Relaxed structures from a DFT study of Pd at the Σ11 (113)[1-10] symmetric tilt grain boundary in fcc Cu

They can include metastable forms and reference structures, such as a clean host or a free molecule. Learned potentials proposed many of the starting structures, and made any amorphous part.

A periodic cell (Cu175Pd), relaxed in r2SCAN with the first 24 atoms held:
176
Lattice="5.0567 -8.3857 0 5.0567 8.3857 0 0 0 24.0057" pbc="T T T"
Cu 5.689 -6.271 0
Cu 1.896 -2.078 0
Cu 4.424 -2.078 0
Cu 6.953 -2.078 0
Cu 3.16 2.115 0
Cu 5.689 2.115 0
Cu 8.217 2.115 0
Cu 4.424 6.308 0
Cu 3.16 -3.997 1.195
Cu 5.689 -3.997 1.195
Cu 1.896 0.196 1.195
Cu 4.425 0.196 1.195
Cu 6.953 0.196 1.195
Cu 9.481 0.196 1.195
Cu 3.16 4.389 1.195
Cu 5.689 4.389 1.195
Cu 3.16 -3.997 22.811
Cu 5.689 -3.997 22.811
Cu 1.896 0.196 22.811
Cu 4.425 0.196 22.811
Cu 6.953 0.196 22.811
Cu 9.481 0.196 22.811
Cu 3.16 4.389 22.811
Cu 5.689 4.389 22.811
Cu 4.427 -5.914 2.202
Cu 3.163 -1.721 2.202
Cu 5.691 -1.722 2.201
Cu 8.219 -1.721 2.201
Cu 1.898 2.472 2.202
Cu 4.427 2.472 2.201
Cu 6.956 2.472 2.201
Cu 5.691 6.664 2.201
Cu 4.429 -3.623 3.325
Cu 6.957 -3.623 3.325
Cu 0.636 0.57 3.324
Cu 3.165 0.57 3.324
Cu 5.693 0.569 3.323
Cu 8.221 0.57 3.324
Cu 4.428 4.763 3.325
Cu 6.958 4.762 3.325
Cu 5.696 -5.534 4.373
Cu 1.904 -1.342 4.369
Cu 4.433 -1.342 4.37
Cu 6.959 -1.342 4.37
Cu 3.167 2.852 4.371
Cu 5.697 2.851 4.368
Cu 8.226 2.852 4.371
Cu 4.431 7.044 4.369
Cu 3.172 -3.242 5.469
Cu 5.699 -3.241 5.47
Cu 1.907 0.951 5.466
Cu 4.436 0.95 5.465
Cu 6.963 0.95 5.466
Cu 9.491 0.95 5.466
Cu 3.169 5.144 5.469
Cu 5.699 5.144 5.466
Cu 4.439 -5.148 6.529
Cu 6.966 -5.148 6.529
Cu 0.645 -0.958 6.522
Cu 3.176 -0.958 6.524
Cu 5.702 -0.956 6.528
Cu 8.228 -0.958 6.524
Cu 4.44 3.237 6.522
Cu 6.966 3.236 6.522
Cu 5.706 -7.052 7.615
Cu 1.913 -2.858 7.619
Cu 4.442 -2.857 7.629
Cu 6.969 -2.857 7.629
Cu 3.182 1.336 7.616
Cu 5.705 1.335 7.621
Cu 8.23 1.336 7.617
Cu 4.441 5.528 7.619
Cu 3.175 -4.765 8.669
Cu 5.709 -4.77 8.68
Cu 1.918 -0.579 8.663
Cu 4.444 -0.573 8.674
Cu 6.973 -0.573 8.674
Cu 9.499 -0.579 8.664
Cu 3.185 3.621 8.669
Cu 5.708 3.616 8.667
Cu 4.432 -6.678 9.764
Cu 3.18 -2.471 9.796
Cu 5.712 -2.474 9.799
Cu 8.244 -2.471 9.796
Cu 1.936 1.707 9.762
Cu 4.452 1.716 9.792
Cu 6.972 1.716 9.792
Cu 5.712 5.898 9.785
Cu 4.429 -4.377 10.799
Cu 6.995 -4.378 10.799
Cu 0.656 -0.247 10.79
Cu 3.181 -0.197 10.807
Cu 5.713 -0.199 10.808
Cu 8.244 -0.196 10.807
Cu 4.455 3.993 10.805
Cu 6.971 3.994 10.805
Pd 5.721 -6.345 12.003
Cu 1.93 -2.13 12.003
Cu 4.454 -2.11 12.003
Cu 6.985 -2.111 12.003
Cu 3.242 2.076 12.003
Cu 5.722 2.074 12.003
Cu 8.202 2.078 12.003
Cu 4.453 6.255 12.003
Cu 4.437 -4.377 13.207
Cu 7.003 -4.378 13.208
Cu 0.662 -0.247 13.216
Cu 3.187 -0.197 13.199
Cu 5.719 -0.199 13.199
Cu 8.25 -0.196 13.199
Cu 4.462 3.993 13.202
Cu 6.978 3.994 13.201
Cu 4.436 -6.678 14.243
Cu 3.185 -2.471 14.21
Cu 5.717 -2.474 14.208
Cu 8.248 -2.471 14.21
Cu 1.939 1.706 14.244
Cu 4.456 1.716 14.215
Cu 6.976 1.716 14.214
Cu 5.716 5.898 14.221
Cu 3.18 -4.764 15.337
Cu 5.713 -4.769 15.326
Cu 1.922 -0.579 15.343
Cu 4.449 -0.573 15.333
Cu 6.977 -0.573 15.333
Cu 9.504 -0.579 15.343
Cu 3.189 3.621 15.338
Cu 5.713 3.616 15.34
Cu 5.709 -7.052 16.391
Cu 1.917 -2.858 16.387
Cu 4.446 -2.856 16.377
Cu 6.972 -2.857 16.377
Cu 3.185 1.336 16.39
Cu 5.709 1.335 16.385
Cu 8.233 1.336 16.389
Cu 4.444 5.527 16.387
Cu 4.442 -5.148 17.477
Cu 6.968 -5.148 17.478
Cu 0.649 -0.958 17.485
Cu 3.179 -0.958 17.483
Cu 5.705 -0.956 17.479
Cu 8.232 -0.958 17.482
Cu 4.442 3.236 17.485
Cu 6.969 3.236 17.485
Cu 3.174 -3.241 18.537
Cu 5.701 -3.241 18.535
Cu 1.909 0.95 18.54
Cu 4.438 0.95 18.54
Cu 6.965 0.95 18.54
Cu 9.493 0.951 18.539
Cu 3.171 5.144 18.537
Cu 5.701 5.144 18.54
Cu 5.698 -5.534 19.634
Cu 1.906 -1.342 19.638
Cu 4.435 -1.342 19.637
Cu 6.962 -1.342 19.636
Cu 3.168 2.851 19.635
Cu 5.698 2.851 19.639
Cu 8.227 2.852 19.636
Cu 4.433 7.044 19.637
Cu 4.43 -3.623 20.681
Cu 6.958 -3.624 20.681
Cu 0.637 0.569 20.682
Cu 3.166 0.57 20.682
Cu 5.694 0.569 20.683
Cu 8.222 0.57 20.682
Cu 4.429 4.762 20.681
Cu 6.959 4.762 20.681
Cu 4.427 -5.914 21.804
Cu 3.163 -1.721 21.804
Cu 5.691 -1.721 21.805
Cu 8.219 -1.721 21.804
Cu 1.898 2.472 21.804
Cu 4.426 2.472 21.804
Cu 6.955 2.472 21.805
Cu 5.691 6.664 21.805

A periodic cell (Cu175Pd), relaxed in r2SCAN with the first 24 atoms held:
176
Lattice="5.0567 -8.3857 0 5.0567 8.3857 0 0 0 24.0057" pbc="T T T"
Cu 5.689 -6.271 0
Cu 1.896 -2.078 0
Cu 4.424 -2.078 0
Cu 6.953 -2.078 0
Cu 3.16 2.115 0
Cu 5.689 2.115 0
Cu 8.217 2.115 0
Cu 4.424 6.308 0
Cu 3.16 -3.997 1.195
Cu 5.689 -3.997 1.195
Cu 1.896 0.196 1.195
Cu 4.425 0.196 1.195
Cu 6.953 0.196 1.195
Cu 9.481 0.196 1.195
Cu 3.16 4.389 1.195
Cu 5.689 4.389 1.195
Cu 3.16 -3.997 22.811
Cu 5.689 -3.997 22.811
Cu 1.896 0.196 22.811
Cu 4.425 0.196 22.811
Cu 6.953 0.196 22.811
Cu 9.481 0.196 22.811
Cu 3.16 4.389 22.811
Cu 5.689 4.389 22.811
Cu 4.427 -5.913 2.2
Cu 3.163 -1.72 2.201
Cu 5.691 -1.721 2.201
Cu 8.219 -1.72 2.201
Cu 1.898 2.473 2.201
Cu 4.426 2.473 2.2
Cu 6.955 2.472 2.199
Cu 5.691 6.665 2.201
Cu 4.43 -3.621 3.324
Cu 6.957 -3.621 3.326
Cu 0.635 0.572 3.323
Cu 3.165 0.572 3.324
Cu 5.694 0.571 3.324
Cu 8.22 0.571 3.324
Cu 4.428 4.765 3.325
Cu 6.957 4.765 3.323
Cu 5.696 -5.531 4.367
Cu 1.903 -1.338 4.367
Cu 4.433 -1.338 4.37
Cu 6.96 -1.338 4.371
Cu 3.168 2.854 4.367
Cu 5.696 2.854 4.365
Cu 8.225 2.854 4.365
Cu 4.431 7.048 4.37
Cu 3.17 -3.237 5.463
Cu 5.7 -3.236 5.47
Cu 1.906 0.955 5.464
Cu 4.437 0.954 5.466
Cu 6.963 0.955 5.469
Cu 9.489 0.954 5.466
Cu 3.169 5.15 5.47
Cu 5.699 5.148 5.464
Cu 4.436 -5.144 6.517
Cu 6.967 -5.144 6.52
Cu 0.645 -0.952 6.521
Cu 3.174 -0.952 6.521
Cu 5.703 -0.951 6.528
Cu 8.23 -0.952 6.528
Cu 4.441 3.242 6.517
Cu 6.966 3.24 6.516
Cu 5.704 -7.046 7.616
Cu 1.912 -2.852 7.616
Cu 6.969 -2.852 7.633
Cu 4.437 -2.848 7.62
Cu 3.179 1.339 7.616
Cu 5.705 1.343 7.625
Cu 8.234 1.343 7.625
Cu 4.444 5.537 7.62
Cu 5.691 -4.768 8.648
Cu 3.196 3.617 8.648
Cu 3.174 -4.764 8.66
Cu 1.915 -0.574 8.665
Cu 4.439 -0.562 8.671
Cu 6.972 -0.563 8.674
Cu 9.505 -0.561 8.67
Cu 5.714 3.621 8.66
Cu 4.451 -6.664 9.799
Cu 3.175 -2.471 9.789
Cu 5.687 -2.44 9.784
Cu 8.263 -2.441 9.784
Cu 1.919 1.682 9.779
Cu 4.444 1.721 9.799
Cu 6.976 1.723 9.798
Cu 5.719 5.914 9.79
Cu 4.398 -4.392 10.801
Pd 6.976 -4.378 10.846
Cu 0.654 -0.211 10.81
Cu 3.184 -0.21 10.81
Cu 5.707 -0.187 10.812
Cu 8.243 -0.187 10.812
Cu 4.499 3.991 10.8
Cu 6.977 3.992 10.801
Cu 5.709 -6.354 12.026
Cu 1.927 -2.129 12.002
Cu 4.456 -2.125 12.003
Cu 6.983 -2.065 12.031
Cu 3.204 2.033 12.026
Cu 5.723 2.073 12.008
Cu 8.246 2.074 12.008
Cu 4.455 6.259 12.002
Cu 4.466 -4.402 13.196
Cu 0.665 -0.218 13.205
Cu 3.193 -0.217 13.205
Cu 5.715 -0.194 13.205
Cu 8.256 -0.194 13.205
Cu 4.448 3.983 13.197
Cu 6.984 3.988 13.195
Cu 6.986 -4.406 13.293
Cu 4.455 -6.675 14.219
Cu 3.19 -2.488 14.208
Cu 5.711 -2.475 14.214
Cu 8.253 -2.475 14.215
Cu 1.926 1.697 14.226
Cu 4.453 1.711 14.219
Cu 6.983 1.717 14.211
Cu 5.717 5.898 14.209
Cu 3.186 -4.771 15.332
Cu 1.922 -0.586 15.338
Cu 4.449 -0.58 15.338
Cu 6.979 -0.576 15.333
Cu 9.509 -0.581 15.338
Cu 5.715 3.615 15.332
Cu 5.705 -4.776 15.357
Cu 3.196 3.61 15.359
Cu 5.709 -7.058 16.389
Cu 1.918 -2.862 16.381
Cu 4.443 -2.86 16.383
Cu 6.974 -2.859 16.379
Cu 3.183 1.328 16.389
Cu 5.711 1.333 16.382
Cu 8.238 1.332 16.381
Cu 4.448 5.526 16.384
Cu 4.438 -5.154 17.487
Cu 6.97 -5.155 17.489
Cu 0.65 -0.962 17.484
Cu 3.178 -0.961 17.484
Cu 5.707 -0.959 17.481
Cu 8.234 -0.96 17.48
Cu 4.447 3.231 17.488
Cu 6.971 3.233 17.479
Cu 3.173 -3.244 18.538
Cu 5.702 -3.244 18.535
Cu 1.91 0.946 18.541
Cu 4.44 0.948 18.539
Cu 6.967 0.949 18.537
Cu 9.494 0.947 18.539
Cu 3.174 5.141 18.535
Cu 5.703 5.141 18.538
Cu 5.698 -5.537 19.639
Cu 1.907 -1.344 19.638
Cu 4.436 -1.344 19.637
Cu 6.963 -1.344 19.636
Cu 3.171 2.849 19.639
Cu 5.701 2.849 19.638
Cu 8.226 2.849 19.638
Cu 4.434 7.041 19.637
Cu 4.43 -3.625 20.681
Cu 6.959 -3.625 20.68
Cu 0.637 0.567 20.682
Cu 3.167 0.568 20.682
Cu 5.695 0.568 20.682
Cu 8.223 0.568 20.682
Cu 4.43 4.761 20.681
Cu 6.959 4.761 20.682
Cu 4.427 -5.915 21.805
Cu 3.163 -1.722 21.805
Cu 5.691 -1.722 21.805
Cu 8.22 -1.722 21.804
Cu 1.899 2.471 21.805
Cu 4.428 2.471 21.805
Cu 6.956 2.471 21.806
Cu 5.691 6.664 21.805

A periodic cell (Cu175Pd), relaxed in r2SCAN with the first 24 atoms held:
176
Lattice="5.0567 -8.3857 0 5.0567 8.3857 0 0 0 24.0057" pbc="T T T"
Cu 5.689 -6.271 0
Cu 1.896 -2.078 0
Cu 4.424 -2.078 0
Cu 6.953 -2.078 0
Cu 3.16 2.115 0
Cu 5.689 2.115 0
Cu 8.217 2.115 0
Cu 4.424 6.308 0
Cu 3.16 -3.997 1.195
Cu 5.689 -3.997 1.195
Cu 1.896 0.196 1.195
Cu 4.425 0.196 1.195
Cu 6.953 0.196 1.195
Cu 9.481 0.196 1.195
Cu 3.16 4.389 1.195
Cu 5.689 4.389 1.195
Cu 3.16 -3.997 22.811
Cu 5.689 -3.997 22.811
Cu 1.896 0.196 22.811
Cu 4.425 0.196 22.811
Cu 6.953 0.196 22.811
Cu 9.481 0.196 22.811
Cu 3.16 4.389 22.811
Cu 5.689 4.389 22.811
Cu 4.428 -5.913 2.201
Cu 3.163 -1.721 2.2
Cu 5.692 -1.721 2.201
Cu 8.218 -1.721 2.201
Cu 1.898 2.473 2.203
Cu 4.426 2.473 2.201
Cu 6.955 2.473 2.199
Cu 5.69 6.665 2.2
Cu 4.43 -3.621 3.325
Cu 6.957 -3.621 3.326
Cu 0.636 0.571 3.322
Cu 3.165 0.571 3.322
Cu 5.694 0.571 3.322
Cu 8.221 0.571 3.322
Cu 4.428 4.765 3.325
Cu 6.957 4.765 3.322
Cu 5.697 -5.53 4.372
Cu 1.904 -1.339 4.366
Cu 4.434 -1.339 4.368
Cu 6.961 -1.339 4.372
Cu 3.168 2.855 4.372
Cu 5.698 2.854 4.366
Cu 8.224 2.854 4.366
Cu 4.431 7.046 4.368
Cu 3.171 -3.238 5.464
Cu 5.7 -3.237 5.471
Cu 1.907 0.954 5.461
Cu 4.439 0.955 5.461
Cu 6.964 0.954 5.464
Cu 9.489 0.955 5.461
Cu 3.171 5.148 5.471
Cu 5.7 5.147 5.464
Cu 4.434 -5.142 6.522
Cu 6.967 -5.144 6.531
Cu 0.646 -0.955 6.52
Cu 3.176 -0.955 6.52
Cu 5.702 -0.95 6.527
Cu 8.232 -0.95 6.527
Cu 4.443 3.244 6.522
Cu 6.967 3.239 6.522
Cu 5.69 -7.051 7.596
Cu 1.914 -2.862 7.618
Cu 4.437 -2.847 7.623
Cu 6.97 -2.845 7.626
Cu 3.194 1.334 7.595
Cu 5.71 1.338 7.62
Cu 8.23 1.339 7.62
Cu 4.447 5.54 7.623
Cu 3.177 -4.767 8.672
Cu 5.691 -4.736 8.664
Cu 1.917 -0.61 8.664
Cu 4.444 -0.57 8.675
Cu 6.974 -0.569 8.676
Cu 9.503 -0.569 8.675
Cu 3.199 3.649 8.663
Cu 5.714 3.618 8.672
Cu 4.408 -6.674 9.802
Cu 3.185 -2.493 9.799
Cu 5.707 -2.466 9.8
Cu 8.246 -2.466 9.801
Pd 1.921 1.716 9.811
Cu 4.491 1.709 9.802
Cu 6.978 1.713 9.801
Cu 5.712 5.892 9.799
Cu 4.45 -4.404 10.813
Cu 6.976 -4.34 10.833
Cu 0.631 -0.246 10.829
Cu 3.211 -0.247 10.829
Cu 5.721 -0.207 10.818
Cu 8.234 -0.206 10.817
Cu 4.447 3.981 10.813
Cu 6.977 3.981 10.814
Cu 5.703 -6.313 12.045
Cu 1.928 -2.136 12.013
Cu 4.459 -2.136 12.013
Cu 6.984 -2.114 12.017
Cu 3.209 2.071 12.045
Cu 5.726 2.068 12.016
Cu 8.244 2.069 12.015
Cu 4.452 6.249 12.013
Cu 4.451 -4.399 13.208
Cu 6.984 -4.398 13.212
Cu 0.664 -0.211 13.213
Cu 3.189 -0.211 13.213
Cu 5.717 -0.206 13.208
Cu 8.249 -0.206 13.208
Cu 4.459 3.986 13.209
Cu 6.983 3.985 13.207
Cu 4.45 -6.676 14.223
Cu 3.188 -2.483 14.217
Cu 5.716 -2.482 14.216
Cu 8.245 -2.483 14.216
Cu 1.924 1.708 14.223
Cu 4.455 1.71 14.223
Cu 6.981 1.71 14.218
Cu 5.717 5.903 14.217
Cu 3.184 -4.771 15.341
Cu 5.713 -4.772 15.339
Cu 1.921 -0.58 15.343
Cu 4.45 -0.58 15.341
Cu 6.977 -0.58 15.338
Cu 9.505 -0.581 15.34
Cu 3.185 3.613 15.34
Cu 5.715 3.615 15.341
Cu 5.708 -7.054 16.387
Cu 1.917 -2.86 16.386
Cu 4.445 -2.861 16.384
Cu 6.973 -2.86 16.384
Cu 3.181 1.331 16.388
Cu 5.71 1.332 16.386
Cu 8.236 1.332 16.386
Cu 4.445 5.525 16.384
Cu 4.441 -5.153 17.483
Cu 6.969 -5.153 17.483
Cu 0.648 -0.96 17.485
Cu 3.178 -0.96 17.485
Cu 5.706 -0.959 17.484
Cu 8.234 -0.96 17.484
Cu 4.441 3.233 17.482
Cu 6.97 3.233 17.485
Cu 3.174 -3.244 18.539
Cu 5.702 -3.244 18.538
Cu 1.909 0.948 18.54
Cu 4.438 0.948 18.54
Cu 6.966 0.949 18.539
Cu 9.494 0.949 18.54
Cu 3.173 5.141 18.538
Cu 5.701 5.141 18.539
Cu 5.698 -5.536 19.637
Cu 1.906 -1.344 19.638
Cu 4.435 -1.344 19.638
Cu 6.963 -1.343 19.638
Cu 3.17 2.85 19.637
Cu 5.698 2.849 19.638
Cu 8.227 2.85 19.638
Cu 4.434 7.042 19.638
Cu 4.43 -3.625 20.682
Cu 6.959 -3.624 20.681
Cu 0.637 0.568 20.682
Cu 3.166 0.568 20.682
Cu 5.694 0.568 20.682
Cu 8.223 0.568 20.682
Cu 4.43 4.761 20.682
Cu 6.958 4.761 20.682
Cu 4.427 -5.914 21.805
Cu 3.163 -1.722 21.805
Cu 5.691 -1.722 21.805
Cu 8.22 -1.722 21.805
Cu 1.898 2.471 21.805
Cu 4.427 2.471 21.805
Cu 6.955 2.471 21.805
Cu 5.691 6.664 21.805

A periodic cell (Cu175Pd), relaxed in r2SCAN with the first 24 atoms held:
176
Lattice="5.0567 -8.3857 0 5.0567 8.3857 0 0 0 24.0057" pbc="T T T"
Cu 5.689 -6.271 0
Cu 1.896 -2.078 0
Cu 4.424 -2.078 0
Cu 6.953 -2.078 0
Cu 3.16 2.115 0
Cu 5.689 2.115 0
Cu 8.217 2.115 0
Cu 4.424 6.308 0
Cu 3.16 -3.997 1.195
Cu 5.689 -3.997 1.195
Cu 1.896 0.196 1.195
Cu 4.425 0.196 1.195
Cu 6.953 0.196 1.195
Cu 9.481 0.196 1.195
Cu 3.16 4.389 1.195
Cu 5.689 4.389 1.195
Cu 3.16 -3.997 22.811
Cu 5.689 -3.997 22.811
Cu 1.896 0.196 22.811
Cu 4.425 0.196 22.811
Cu 6.953 0.196 22.811
Cu 9.481 0.196 22.811
Cu 3.16 4.389 22.811
Cu 5.689 4.389 22.811
Cu 4.426 -5.914 2.198
Cu 3.163 -1.72 2.199
Cu 5.692 -1.72 2.201
Cu 8.219 -1.719 2.203
Cu 1.898 2.472 2.198
Cu 4.428 2.472 2.198
Cu 6.956 2.472 2.198
Cu 5.69 6.666 2.202
Cu 4.428 -3.62 3.321
Cu 6.958 -3.619 3.326
Cu 0.634 0.571 3.323
Cu 3.165 0.572 3.321
Cu 5.696 0.571 3.323
Cu 8.222 0.572 3.327
Cu 4.429 4.767 3.326
Cu 6.959 4.766 3.321
Cu 5.692 -5.53 4.361
Cu 1.905 -1.338 4.366
Cu 4.432 -1.338 4.366
Cu 6.961 -1.337 4.374
Cu 3.168 2.854 4.36
Cu 5.702 2.856 4.36
Cu 8.225 2.855 4.365
Cu 4.432 7.049 4.374
Cu 3.171 -3.239 5.465
Cu 5.694 -3.232 5.464
Cu 1.906 0.952 5.461
Cu 4.437 0.952 5.46
Cu 6.963 0.959 5.471
Cu 9.493 0.959 5.471
Cu 3.171 5.149 5.473
Cu 5.705 5.153 5.464
Cu 6.946 -5.151 6.492
Cu 4.433 -5.145 6.522
Cu 3.175 -0.96 6.523
Cu 0.651 -0.943 6.527
Cu 5.699 -0.943 6.527
Cu 8.231 -0.942 6.528
Cu 4.459 3.233 6.491
Cu 6.972 3.24 6.523
Cu 5.709 -7.042 7.632
Cu 1.919 -2.853 7.625
Cu 4.438 -2.853 7.625
Cu 6.95 -2.82 7.612
Cu 3.178 1.294 7.61
Cu 5.703 1.343 7.632
Cu 8.235 1.343 7.631
Cu 4.463 5.565 7.612
Cu 3.182 -4.768 8.678
Cu 5.671 -4.765 8.679
Cu 1.914 -0.585 8.681
Cu 4.449 -0.584 8.681
Cu 6.972 -0.564 8.682
Cu 9.503 -0.564 8.682
Pd 3.182 3.617 8.678
Cu 5.75 3.618 8.68
Cu 4.445 -6.673 9.81
Cu 3.186 -2.484 9.803
Cu 5.716 -2.484 9.804
Cu 8.243 -2.447 9.828
Cu 1.902 1.685 9.825
Cu 4.468 1.685 9.825
Cu 6.981 1.712 9.81
Cu 5.713 5.9 9.804
Cu 4.444 -4.399 10.821
Cu 0.65 -0.216 10.821
Cu 3.184 -0.216 10.818
Cu 5.718 -0.216 10.821
Cu 8.24 -0.197 10.825
Cu 6.989 3.985 10.821
Cu 6.954 -4.393 10.856
Cu 4.477 3.991 10.855
Cu 5.718 -6.324 12.02
Cu 1.927 -2.13 12.011
Cu 4.457 -2.13 12.011
Cu 6.983 -2.123 12.022
Cu 3.193 2.067 12.015
Cu 5.725 2.061 12.021
Cu 8.249 2.068 12.018
Cu 4.457 6.262 12.022
Cu 4.457 -4.401 13.208
Cu 6.984 -4.402 13.227
Cu 0.666 -0.208 13.21
Cu 3.193 -0.209 13.206
Cu 5.719 -0.207 13.21
Cu 8.249 -0.207 13.212
Cu 4.454 3.984 13.227
Cu 6.98 3.985 13.209
Cu 4.453 -6.676 14.219
Cu 3.189 -2.483 14.213
Cu 5.715 -2.481 14.219
Cu 8.245 -2.482 14.222
Cu 1.927 1.708 14.219
Cu 4.452 1.709 14.219
Cu 6.982 1.71 14.219
Cu 5.718 5.905 14.219
Cu 3.185 -4.772 15.338
Cu 5.711 -4.774 15.345
Cu 1.923 -0.58 15.34
Cu 4.449 -0.579 15.34
Cu 6.978 -0.579 15.341
Cu 9.507 -0.579 15.341
Cu 3.185 3.611 15.35
Cu 5.716 3.613 15.345
Cu 5.71 -7.054 16.386
Cu 1.918 -2.861 16.384
Cu 4.444 -2.861 16.384
Cu 6.972 -2.861 16.386
Cu 3.181 1.331 16.387
Cu 5.71 1.332 16.386
Cu 8.239 1.333 16.386
Cu 4.446 5.525 16.386
Cu 4.441 -5.153 17.485
Cu 6.969 -5.154 17.487
Cu 0.65 -0.96 17.484
Cu 3.178 -0.96 17.484
Cu 5.706 -0.96 17.484
Cu 8.235 -0.96 17.484
Cu 4.443 3.232 17.487
Cu 6.972 3.233 17.485
Cu 3.173 -3.244 18.539
Cu 5.701 -3.244 18.539
Cu 1.91 0.948 18.54
Cu 4.438 0.948 18.54
Cu 6.966 0.948 18.539
Cu 9.495 0.948 18.539
Cu 3.173 5.141 18.539
Cu 5.702 5.141 18.539
Cu 5.698 -5.536 19.639
Cu 1.906 -1.344 19.638
Cu 4.434 -1.344 19.638
Cu 6.963 -1.343 19.638
Cu 3.17 2.849 19.639
Cu 5.699 2.849 19.639
Cu 8.227 2.849 19.639
Cu 4.434 7.042 19.638
Cu 4.43 -3.625 20.682
Cu 6.958 -3.624 20.682
Cu 0.638 0.568 20.682
Cu 3.166 0.568 20.683
Cu 5.695 0.568 20.682
Cu 8.223 0.568 20.682
Cu 4.43 4.761 20.682
Cu 6.959 4.761 20.682
Cu 4.427 -5.915 21.806
Cu 3.163 -1.722 21.806
Cu 5.691 -1.722 21.805
Cu 8.22 -1.722 21.805
Cu 1.899 2.471 21.805
Cu 4.427 2.471 21.805
Cu 6.956 2.471 21.805
Cu 5.691 6.664 21.805
